Relaxed structures from a DFT study of the N vacancy at the threading screw (c-type) dislocation in GaN (P63mc)

They can include metastable forms and reference structures, such as a clean host or a free molecule. Learned potentials proposed many of the starting structures, and made any amorphous part.

The defect in the dipole's cell (Ga336N335, charge -2), relaxed in r2SCAN:
671
Lattice="17.5781 -19.2567 2.5678 20.6375 19.2567 -2.5087 0 0 10.3674" pbc="T T T"
N 15.414 13.24 -1.378
N 16.984 10.509 -1.335
N 23.313 10.569 -1.302
N 24.891 13.336 -1.283
N 20.142 10.55 -1.238
N 18.545 13.31 -1.167
N 21.716 13.328 -1.145
N 23.282 16.097 -0.97
Ga 13.759 8.675 -0.924
Ga 26.526 8.736 -0.892
N 20.106 16.087 -0.911
Ga 15.361 11.415 -0.792
Ga 15.356 5.936 -0.67
Ga 24.934 5.989 -0.702
Ga 16.953 8.685 -0.686
Ga 23.333 8.731 -0.674
Ga 24.923 11.483 -0.728
Ga 20.142 8.713 -0.603
Ga 18.536 11.456 -0.609
Ga 21.728 11.473 -0.59
Ga 18.557 5.952 -0.525
Ga 21.749 5.97 -0.535
Ga 16.926 14.202 -0.545
Ga 23.313 14.226 -0.495
Ga 20.117 14.215 -0.436
Ga 16.97 3.204 -0.348
Ga 20.168 3.213 -0.312
N 4.239 3.235 -0.237
Ga 18.501 16.957 -0.191
Ga 21.69 16.966 -0.195
Ga 12.203 0.46 0.014
Ga 15.398 0.463 -0.024
Ga 18.591 0.464 -0.027
N 7.488 3.221 0.058
N 32.831 3.267 0.08
N 9.26 0.383 0.233
Ga 2.623 2.285 0.255
Ga 5.821 2.282 0.362
Ga 13.833 -2.281 0.473
Ga 26.622 -2.333 0.523
Ga 34.448 2.28 0.468
N 9.052 5.937 0.494
N 31.241 5.997 0.503
Ga 24.992 -5.044 0.728
N 29.59 3.279 0.666
N 10.623 8.685 0.683
N 29.661 8.753 0.742
N 8.947 -3.139 0.779
Ga 31.279 2.359 0.805
N 10.739 3.205 0.797
N 7.428 -5.915 0.924
Ga 12.247 -5.015 0.908
Ga 10.635 -2.239 0.936
Ga 9.05 2.38 0.865
Ga 7.393 5.024 0.87
Ga 32.885 5.055 0.899
N 28.063 6.004 0.922
N 12.228 5.931 0.96
N 13.8 8.681 1.032
Ga 10.653 -7.76 1.147
N 31.468 -3.321 1.148
Ga 8.988 7.767 1.139
N 26.484 8.753 1.064
Ga 28.136 -5.122 1.155
N 15.394 11.43 1.162
N 24.895 11.508 1.227
N 5.807 -3.158 1.325
Ga 29.761 -2.462 1.346
Ga 29.886 -0.207 1.266
N 26.469 3.254 1.279
Ga 29.709 5.071 1.337
N 15.382 5.91 1.287
N 24.894 5.989 1.251
N 16.971 8.68 1.268
N 23.309 8.737 1.279
N 18.551 11.467 1.346
Ga 29.747 -7.835 1.433
Ga 9.063 -4.976 1.366
N 28.071 0.551 1.36
N 13.811 3.128 1.425
Ga 10.587 5.015 1.381
N 18.562 5.929 1.43
N 21.735 5.953 1.419
N 20.141 8.71 1.351
N 21.72 11.489 1.364
N 16.966 14.229 1.412
Ga 7.477 -7.761 1.502
Ga 12.169 7.774 1.526
Ga 28.115 7.83 1.546
N 20.126 14.241 1.519
N 23.299 14.258 1.461
N 34.517 -3.175 1.576
N 16.986 3.159 1.609
N 20.167 3.176 1.643
N 23.338 3.191 1.556
Ga 13.759 10.523 1.644
Ga 31.355 -5.122 1.692
N 7.161 -0.367 1.672
Ga 26.52 10.581 1.718
Ga 5.871 -5.025 1.792
N 4.159 -0.389 1.823
N 24.983 0.417 1.831
Ga 28.11 2.377 1.766
Ga 26.522 5.1 1.79
Ga 15.353 7.773 1.832
Ga 24.927 7.831 1.837
N 18.525 16.996 1.765
N 21.696 17.003 1.76
Ga 7.392 -2.249 1.896
N 1.021 -0.408 1.886
N 15.425 0.389 1.932
N 18.603 0.413 1.928
N 21.789 0.421 1.91
Ga 13.76 5.018 1.856
Ga 16.95 10.521 1.898
Ga 23.328 10.571 1.928
Ga 15.359 13.253 1.86
Ga 24.92 13.327 1.946
N 32.957 -0.369 1.983
N 36.083 -0.408 1.978
N 12.258 0.282 1.97
Ga 12.236 2.215 2.044
Ga 23.346 5.062 2.047
Ga 18.55 7.786 1.989
Ga 21.741 7.807 1.988
Ga 20.135 10.55 1.992
Ga 16.96 5.034 2.08
Ga 20.157 5.046 2.136
Ga 18.527 13.292 2.063
Ga 21.721 13.309 2.085
Ga 4.239 -2.278 2.203
N 20.221 -2.331 2.22
Ga 32.883 -2.301 2.205
N 2.615 2.35 2.211
Ga 24.956 2.317 2.192
N 18.601 -16.025 2.28
N 17.027 -2.339 2.257
N 23.425 -2.333 2.267
Ga 8.807 0.346 2.314
Ga 15.393 2.283 2.3
Ga 21.769 2.303 2.344
N 5.8 2.378 2.312
Ga 20.104 16.046 2.316
Ga 23.306 16.062 2.257
N 15.392 -16.022 2.361
N 13.845 -2.362 2.425
Ga 18.58 2.294 2.366
N 34.455 2.348 2.43
N 17.002 -13.285 2.527
N 20.209 -13.288 2.522
N 18.622 -5.073 2.464
N 21.821 -5.07 2.496
N 26.666 -2.331 2.484
N 18.611 -10.549 2.61
N 17.018 -7.809 2.626
N 20.218 -7.81 2.602
N 15.427 -5.078 2.576
Ga 23.395 -0.439 2.641
Ga 26.615 -0.404 2.565
Ga 2.595 0.46 2.614
Ga 5.713 0.473 2.596
N 13.802 -13.268 2.687
N 23.422 -13.299 2.691
N 21.816 -10.552 2.678
N 15.411 -10.542 2.697
N 23.419 -7.81 2.73
N 25.023 -5.061 2.684
Ga 13.854 -0.46 2.743
Ga 17.02 -0.455 2.676
Ga 20.202 -0.449 2.657
Ga 37.656 0.452 2.713
Ga 17.004 -16.974 2.846
N 13.819 -7.806 2.799
Ga 34.513 0.437 2.782
N 8.962 2.27 2.822
N 31.287 2.505 2.765
N 7.421 5.054 2.824
N 25.017 -10.566 2.904
N 12.208 -10.52 2.925
N 12.236 -5.084 2.86
N 10.682 -2.419 2.896
Ga 31.499 0.614 2.914
N 32.87 5.12 2.855
N 26.606 -7.819 3.012
Ga 18.63 -3.201 2.95
Ga 21.821 -3.193 2.963
Ga 4.198 3.209 2.99
Ga 18.605 -14.223 3.081
N 10.613 -7.758 3.104
N 28.21 -5.086 3.113
Ga 15.454 -3.207 3.054
Ga 25.028 -3.163 3.099
Ga 10.723 -0.532 3.104
N 9.034 7.757 3.097
Ga 15.418 -14.22 3.163
Ga 21.79 -14.225 3.156
Ga 20.204 -11.468 3.243
Ga 17.037 -5.957 3.193
Ga 20.22 -5.952 3.157
Ga 17.019 -11.468 3.251
Ga 15.437 -8.711 3.346
Ga 18.62 -8.711 3.252
Ga 21.804 -8.71 3.308
Ga 23.406 -5.944 3.27
N 9.009 -4.983 3.328
Ga 7.375 3.175 3.272
Ga 32.92 3.256 3.339
N 10.631 4.967 3.342
N 29.647 5.06 3.295
Ga 13.835 -11.453 3.408
Ga 23.385 -11.476 3.397
N 29.791 -7.822 3.391
Ga 13.859 -5.965 3.382
Ga 12.307 -3.233 3.361
N 29.94 -2.468 3.404
Ga 24.979 -8.722 3.519
N 7.432 -7.741 3.459
N 12.211 7.743 3.484
N 28.072 7.816 3.502
Ga 12.244 -8.69 3.579
Ga 26.566 -5.963 3.574
N 31.415 -5.099 3.648
Ga 28.229 -3.232 3.64
N 13.795 10.518 3.598
Ga 10.655 -11.443 3.698
Ga 10.657 -5.922 3.73
N 28.005 2.286 3.725
N 26.471 5.065 3.744
Ga 8.982 5.918 3.719
Ga 31.299 5.968 3.729
N 26.486 10.579 3.674
N 5.838 -4.973 3.751
N 13.805 4.979 3.813
N 15.385 7.756 3.787
N 24.897 7.818 3.791
N 15.371 13.302 3.809
Ga 9.065 -8.678 3.907
Ga 28.155 -8.729 3.853
N 7.422 -2.169 3.855
Ga 29.7 3.212 3.893
N 18.559 7.777 3.941
N 21.729 7.799 3.942
Ga 10.578 8.69 3.91
N 16.967 10.533 3.85
N 20.135 10.558 3.946
N 23.308 10.573 3.883
N 24.887 13.339 3.902
Ga 29.75 -5.985 4.023
Ga 9.078 -3.158 3.984
N 12.249 2.174 3.988
Ga 10.57 3.134 3.991
N 16.977 5.007 4.034
N 23.315 5.043 4.002
Ga 29.706 8.735 3.97
N 18.53 13.322 4.019
N 21.708 13.333 4.04
Ga 29.852 -0.676 4.051
N 24.891 2.284 4.146
N 20.15 5.025 4.09
Ga 7.475 -5.919 4.152
N 32.959 -2.252 4.163
N 4.242 -2.231 4.16
Ga 12.161 5.924 4.187
Ga 28.119 5.983 4.152
N 23.274 16.1 4.214
N 15.394 2.243 4.253
N 18.572 2.261 4.321
N 21.742 2.272 4.298
Ga 13.755 8.692 4.259
Ga 26.523 8.739 4.293
N 20.089 16.094 4.274
Ga 31.35 -3.296 4.415
Ga 15.342 11.456 4.389
N 26.433 -0.474 4.544
N 5.838 0.531 4.529
Ga 26.523 3.257 4.498
Ga 15.353 5.943 4.513
Ga 24.928 5.995 4.483
Ga 16.945 8.7 4.496
Ga 23.329 8.735 4.51
Ga 24.921 11.485 4.456
Ga 5.887 -3.17 4.551
N 16.987 -0.492 4.631
N 20.17 -0.486 4.611
N 23.327 -0.487 4.593
N 2.631 0.499 4.567
Ga 13.753 3.193 4.647
Ga 21.742 5.977 4.648
Ga 20.137 8.72 4.581
Ga 18.528 11.466 4.576
Ga 21.723 11.478 4.594
Ga 16.91 14.222 4.642
N 13.783 -0.509 4.699
N 34.481 0.478 4.744
N 37.657 0.49 4.67
Ga 18.551 5.959 4.658
Ga 20.108 14.221 4.749
Ga 23.308 14.228 4.69
N 17.007 -16.916 4.803
Ga 34.486 -3.221 4.793
Ga 28.049 0.509 4.77
Ga 16.966 3.207 4.836
Ga 23.345 3.238 4.784
N 18.608 -3.228 4.905
N 21.811 -3.229 4.919
Ga 7.499 -0.405 4.91
N 31.343 0.466 4.858
N 4.24 3.234 4.947
Ga 20.16 3.219 4.871
N 18.605 -14.175 5.036
N 15.4 -3.23 5.011
Ga 18.477 16.963 4.998
Ga 21.679 16.968 4.99
N 15.41 -14.173 5.119
N 21.799 -14.171 5.109
N 17.012 -5.964 5.147
N 20.218 -5.967 5.112
N 25.018 -3.232 5.056
Ga 1.041 -0.461 5.119
Ga 4.246 -0.449 5.057
N 10.463 -0.406 5.087
Ga 21.76 0.475 5.137
Ga 24.911 0.502 5.056
N 17.01 -11.438 5.205
N 20.21 -11.441 5.196
N 18.614 -8.703 5.205
N 23.425 -5.972 5.227
Ga 36.071 -0.478 5.221
Ga 12.201 0.462 5.198
Ga 15.394 0.465 5.159
Ga 18.583 0.466 5.156
N 7.488 3.221 5.242
N 15.411 -8.695 5.3
N 21.818 -8.71 5.262
N 13.8 -5.954 5.339
N 12.17 -3.2 5.325
Ga 32.886 -0.508 5.255
N 32.815 3.216 5.293
N 23.411 -11.457 5.351
N 13.814 -11.421 5.363
Ga 20.209 -2.282 5.448
N 9.259 0.382 5.417
Ga 2.624 2.285 5.439
Ga 18.6 -16.05 5.509
N 12.203 -8.686 5.535
N 25.019 -8.73 5.474
N 26.625 -5.972 5.528
Ga 17.018 -2.284 5.486
Ga 23.399 -2.271 5.492
Ga 5.821 2.282 5.546
Ga 15.424 -16.052 5.586
N 28.275 -3.182 5.595
N 10.613 -11.439 5.655
N 10.592 -5.923 5.689
Ga 18.621 -5.034 5.693
Ga 21.81 -5.032 5.724
Ga 13.832 -2.28 5.657
Ga 26.586 -2.279 5.679
Ga 34.459 2.259 5.651
N 9.051 5.937 5.678
N 31.244 5.98 5.685
Ga 17.016 -13.297 5.757
Ga 20.195 -13.297 5.751
Ga 18.612 -10.542 5.841
N 28.203 -8.742 5.809
Ga 20.212 -7.788 5.832
Ga 15.434 -5.033 5.806
Ga 13.849 -13.274 5.922
Ga 23.377 -13.308 5.918
Ga 15.433 -10.534 5.929
Ga 21.797 -10.546 5.907
N 9.021 -8.682 5.864
Ga 17.027 -7.785 5.857
Ga 24.991 -5.024 5.915
N 29.633 3.201 5.853
N 10.623 8.685 5.866
N 29.662 8.743 5.927
Ga 13.839 -7.781 6.03
Ga 23.398 -7.791 5.959
N 29.796 -5.97 5.975
N 8.945 -3.138 5.964
Ga 31.283 2.162 5.988
Ga 9.049 2.379 6.049
N 10.738 3.205 5.98
Ga 24.982 -10.562 6.132
N 7.426 -5.913 6.109
Ga 12.247 -5.014 6.092
Ga 10.634 -2.238 6.12
Ga 7.393 5.023 6.054
Ga 32.874 5.016 6.086
N 12.227 5.932 6.144
N 28.078 5.974 6.107
Ga 12.245 -10.528 6.154
Ga 26.574 -7.791 6.238
N 13.799 8.683 6.214
N 26.49 8.741 6.248
Ga 10.652 -7.758 6.331
Ga 28.16 -4.99 6.33
N 31.348 -3.148 6.349
Ga 8.988 7.767 6.322
N 15.395 11.435 6.341
N 24.905 5.972 6.438
N 16.971 8.682 6.45
N 24.897 11.504 6.411
N 5.803 -3.157 6.51
N 26.489 3.203 6.46
Ga 29.726 5.023 6.504
N 15.381 5.911 6.47
N 20.141 8.711 6.535
N 23.314 8.731 6.464
N 18.549 11.473 6.53
N 21.721 11.488 6.548
Ga 29.742 -7.794 6.619
Ga 9.061 -4.975 6.551
N 13.81 3.129 6.608
Ga 10.586 5.015 6.564
N 18.562 5.929 6.613
N 21.738 5.952 6.603
N 16.961 14.247 6.598
N 23.299 14.258 6.645
Ga 7.476 -7.759 6.686
N 23.341 3.188 6.743
Ga 12.169 7.775 6.709
Ga 28.121 7.81 6.727
N 20.125 14.246 6.703
N 34.48 -3.153 6.758
Ga 29.713 -2.141 6.828
N 28.103 0.419 6.762
N 16.985 3.159 6.793
N 20.166 3.176 6.827
Ga 13.76 10.526 6.824
Ga 31.31 -5.015 6.873
N 7.157 -0.367 6.856
Ga 28.133 2.334 6.932
Ga 26.522 10.574 6.901
N 21.694 17.005 6.944
Ga 5.869 -5.024 6.976
N 4.149 -0.388 7.008
N 24.938 0.414 7.018
Ga 13.76 5.019 7.039
Ga 26.534 5.068 6.964
Ga 15.354 7.774 7.015
Ga 24.933 7.82 7.019
Ga 15.358 13.257 7.037
N 18.519 17.005 6.951
Ga 7.389 -2.249 7.08
N 0.996 -0.405 7.074
N 15.422 0.389 7.115
N 18.597 0.413 7.112
N 21.774 0.419 7.095
Ga 16.95 10.523 7.079
Ga 23.329 10.567 7.111
Ga 24.921 13.325 7.129
N 32.74 -0.351 7.232
N 36.015 -0.402 7.178
N 12.256 0.282 7.154
Ga 12.237 2.215 7.228
Ga 23.348 5.058 7.232
Ga 18.551 7.786 7.172
Ga 21.742 7.806 7.172
Ga 20.135 10.552 7.175
Ga 18.523 13.3 7.246
Ga 16.961 5.035 7.264
Ga 20.157 5.046 7.32
Ga 21.72 13.31 7.268
Ga 4.234 -2.277 7.388
N 17.024 -2.34 7.441
N 20.214 -2.333 7.404
Ga 32.848 -2.269 7.417
N 29.231 -0.277 7.403
N 2.608 2.349 7.395
Ga 24.954 2.305 7.382
Ga 23.305 16.062 7.44
N 15.394 -16.026 7.543
N 18.603 -16.025 7.464
N 23.411 -2.339 7.452
Ga 8.804 0.344 7.498
Ga 15.392 2.283 7.483
Ga 21.768 2.301 7.527
N 5.796 2.376 7.495
Ga 20.1 16.052 7.5
N 18.619 -5.074 7.648
N 13.843 -2.363 7.609
N 26.625 -2.386 7.639
Ga 18.579 2.295 7.55
N 34.428 2.337 7.606
N 17 -13.288 7.712
N 20.208 -13.289 7.706
N 21.815 -5.075 7.679
Ga 26.533 -0.478 7.726
N 18.609 -10.55 7.794
N 17.015 -7.812 7.811
N 20.215 -7.813 7.786
N 15.425 -5.079 7.76
Ga 20.194 -0.451 7.842
Ga 23.372 -0.447 7.829
Ga 2.58 0.459 7.798
Ga 5.707 0.472 7.78
N 13.796 -13.283 7.878
N 23.421 -13.301 7.875
N 21.814 -10.555 7.862
N 15.407 -10.547 7.883
N 23.414 -7.817 7.914
N 25.008 -5.076 7.87
Ga 13.853 -0.461 7.927
Ga 17.016 -0.455 7.861
Ga 37.614 0.451 7.898
Ga 17.008 -16.976 8.031
N 13.817 -7.809 7.983
N 12.236 -5.086 8.044
Ga 34.378 0.433 7.959
N 8.96 2.268 8.005
N 31.199 2.298 7.972
N 7.419 5.05 8.007
N 32.836 5.055 8.038
N 25.015 -10.569 8.086
N 12.207 -10.526 8.11
Ga 18.626 -3.203 8.134
Ga 21.813 -3.198 8.146
N 10.681 -2.42 8.08
N 26.602 -7.826 8.191
Ga 15.452 -3.209 8.239
Ga 30.938 0.38 8.226
Ga 4.193 3.206 8.173
Ga 15.416 -14.228 8.35
Ga 18.604 -14.224 8.266
Ga 21.79 -14.226 8.339
N 10.613 -7.762 8.288
Ga 20.216 -5.955 8.341
N 28.2 -5.093 8.279
Ga 25.016 -3.185 8.289
Ga 10.721 -0.533 8.287
N 9.03 7.748 8.28
Ga 17.017 -11.47 8.436
Ga 20.202 -11.47 8.427
Ga 18.618 -8.713 8.436
Ga 17.034 -5.959 8.377
Ga 15.434 -8.715 8.531
Ga 21.8 -8.714 8.491
Ga 23.397 -5.954 8.455
N 9.009 -4.985 8.512
Ga 12.306 -3.235 8.545
Ga 7.373 3.172 8.455
Ga 32.841 3.159 8.484
N 10.631 4.962 8.526
N 29.649 5.046 8.465
Ga 13.83 -11.465 8.594
Ga 23.384 -11.478 8.58
N 29.79 -7.818 8.574
N 7.433 -7.745 8.643
Ga 13.858 -5.967 8.566
Ga 24.977 -8.726 8.699
Ga 26.568 -5.969 8.744
N 29.921 -2.415 8.695
N 12.212 7.733 8.667
N 28.075 7.809 8.683
Ga 12.243 -8.695 8.763
N 31.419 -5.09 8.817
Ga 28.268 -3.241 8.843
N 13.806 10.494 8.781
Ga 10.656 -11.457 8.881
Ga 10.656 -5.925 8.914
N 5.839 -4.975 8.935
N 28.033 2.276 8.897
N 26.482 5.048 8.921
Ga 8.981 5.911 8.902
Ga 31.296 5.957 8.911
N 26.488 10.575 8.856
Ga 28.154 -8.728 9.034
N 7.422 -2.17 9.039
N 13.806 4.975 8.997
N 15.39 7.746 8.97
N 24.903 7.81 8.973
Ga 9.065 -8.685 9.091
Ga 29.709 3.215 9.075
N 18.567 7.767 9.125
N 21.734 7.792 9.126
Ga 10.576 8.674 9.094
Ga 29.753 -5.975 9.195
Ga 9.077 -3.159 9.168
N 12.25 2.172 9.173
Ga 10.57 3.13 9.175
N 16.981 5.002 9.218
N 23.324 5.031 9.186
Ga 29.707 8.731 9.153
Ga 7.475 -5.922 9.335
N 4.241 -2.232 9.343
N 24.916 2.261 9.339
N 20.156 5.018 9.274
Ga 28.123 5.979 9.334
N 32.958 -2.206 9.374
N 15.397 2.241 9.437
Ga 12.161 5.917 9.371
N 18.578 2.258 9.505
N 21.753 2.265 9.481
Ga 31.348 -3.268 9.569
Ga 5.886 -3.171 9.734
N 26.496 -0.55 9.679
N 5.837 0.531 9.712
Ga 26.526 3.261 9.699
N 16.993 -0.493 9.816
N 20.184 -0.487 9.797
N 23.361 -0.493 9.785
N 2.625 0.499 9.751
Ga 27.992 0.574 9.82
Ga 13.755 3.19 9.831
N 13.785 -0.509 9.883
N 34.428 0.51 9.912
N 37.639 0.493 9.852
N 16.992 -16.918 9.987
Ga 34.477 -3.202 9.988
Ga 23.357 3.224 9.969
N 18.611 -3.229 10.09
N 21.817 -3.231 10.104
Ga 7.499 -0.404 10.093
N 18.598 -14.179 10.22
N 15.402 -3.231 10.195
Ga 4.243 -0.449 10.24
Ga 24.966 0.469 10.242
N 31.11 0.574 10.221
N 15.399 -14.185 10.304
N 21.795 -14.174 10.292
N 17.011 -5.967 10.331
N 20.217 -5.969 10.296
N 25.031 -3.244 10.255
Ga 1.03 -0.458 10.297
N 10.464 -0.406 10.271
Ga 21.781 0.47 10.322
N 17.005 -11.444 10.389
N 20.206 -11.444 10.38
N 18.611 -8.706 10.389
N 21.814 -8.715 10.445
N 23.42 -5.98 10.412
Ga 36.034 -0.461 10.386
Ga 32.797 -0.426 10.394
N 23.405 -11.465 10.533
N 13.803 -11.445 10.548
N 15.407 -8.704 10.485
N 13.801 -5.957 10.523
N 12.171 -3.201 10.509
Ga 20.214 -2.284 10.632
Ga 18.589 -16.055 10.692
N 25.006 -8.751 10.655
N 12.203 -8.692 10.719
N 26.599 -6.033 10.704
Ga 17.02 -2.285 10.67
Ga 23.41 -2.281 10.678
Ga 15.397 -16.067 10.771
N 10.614 -11.449 10.838
N 28.22 -3.375 10.78
Ga 17.006 -13.304 10.94
Ga 20.19 -13.3 10.934
N 10.592 -5.925 10.873
Ga 18.621 -5.035 10.877
Ga 21.809 -5.035 10.908
Ga 18.608 -10.546 11.024
N 28.199 -8.763 10.993
N 9.022 -8.686 11.047
Ga 17.023 -7.79 11.041
Ga 20.209 -7.79 11.016
Ga 15.434 -5.035 10.99
Ga 13.822 -13.31 11.098
Ga 23.373 -13.314 11.101
Ga 15.424 -10.546 11.111
Ga 21.793 -10.55 11.091
Ga 23.394 -7.798 11.143
Ga 13.838 -7.784 11.213
N 29.808 -6.023 11.157
Ga 24.976 -10.576 11.315
Ga 12.242 -10.535 11.337
Ga 26.559 -7.83 11.423
